Relaxed structures: Fm-3m Pt(100) on R-3m NaTmS2(10-14)

4 cells of Pt(100) on 1 of NaTmS2(10-14), with [001] along [1-210]; the film is strained by +0.9% and −1.0% in the plane and +0.2% along its normal. The learned potential PET-MAD placed the film on the substrate, for up to three pairs of terminations. DFT then relaxed up to 6 Å on each side of the interface, with the rest of the substrate held and the rest of the film rigid, and the same atoms of each slab alone.

The interface (Na7Pt24S14Tm7), relaxed in r2SCAN+rVV10:
52
Lattice="3.896 0 0 0 7.9459 0 0 0 43.2" pbc="T T F"
S 1.951 6.443 6.99
Na 0.003 4.378 7.12
S 1.949 2.208 7.202
Tm 0.001 0.276 7.289
S 0 0.431 9.937
Tm 1.948 2.361 9.936
Na 1.947 6.289 9.93
S 3.895 4.237 10.028
S 1.948 2.413 12.704
Na 0 0.305 12.788
Tm 0 4.278 12.788
S 1.948 6.143 12.871
S 0 4.323 15.486
Na 1.948 2.215 15.569
Tm 1.948 6.188 15.569
S 0 0.107 15.652
S 1.948 6.233 18.267
Tm 0 0.152 18.35
S 1.948 2.018 18.433
Na 0 4.125 18.35
S 3.895 0.188 21.031
Na 1.947 6.007 21.091
Tm 1.947 2.054 21.16
S 3.895 3.9 21.248
Na 3.895 0.048 23.792
S 1.946 2.106 23.898
S 1.947 5.906 23.915
Tm 3.895 4.083 23.979
Pt 1.937 1.473 26.188
Pt 1.936 5.445 26.206
Pt 3.885 7.428 26.545
Pt 3.885 3.441 26.582
Pt 3.885 1.468 28.368
Pt 1.937 3.483 28.388
Pt 3.885 5.466 28.369
Pt 1.937 7.464 28.355
Pt 1.937 1.493 30.334
Pt 3.885 3.481 30.31
Pt 1.937 5.476 30.332
Pt 3.885 7.451 30.307
Pt 3.885 1.494 32.261
Pt 1.937 3.481 32.261
Pt 3.885 5.467 32.261
Pt 1.937 7.454 32.261
Pt 1.938 1.493 34.223
Pt 3.886 3.479 34.223
Pt 1.938 5.466 34.223
Pt 3.886 7.452 34.223
Pt 3.886 1.493 36.137
Pt 1.938 3.479 36.137
Pt 3.886 5.466 36.137
Pt 1.938 7.452 36.137

The strained slab of Fm-3m Pt(100) alone (Pt24), relaxed in r2SCAN+rVV10:
24
Lattice="3.896 0 0 0 7.9459 0 0 0 23.04" pbc="T T F"
Pt 1.937 1.461 6.709
Pt 3.885 3.448 6.709
Pt 1.937 5.434 6.709
Pt 3.885 7.42 6.709
Pt 3.885 1.461 8.604
Pt 1.937 3.447 8.605
Pt 3.885 5.433 8.605
Pt 1.937 7.42 8.604
Pt 1.936 1.46 10.546
Pt 3.884 3.446 10.546
Pt 1.936 5.433 10.546
Pt 3.884 7.42 10.546
Pt 3.884 1.46 12.498
Pt 1.936 3.446 12.498
Pt 3.884 5.433 12.498
Pt 1.936 7.419 12.498
Pt 1.937 1.458 14.461
Pt 3.885 3.445 14.461
Pt 1.937 5.431 14.461
Pt 3.885 7.418 14.461
Pt 3.885 1.458 16.374
Pt 1.937 3.445 16.374
Pt 3.885 5.431 16.374
Pt 1.937 7.418 16.374
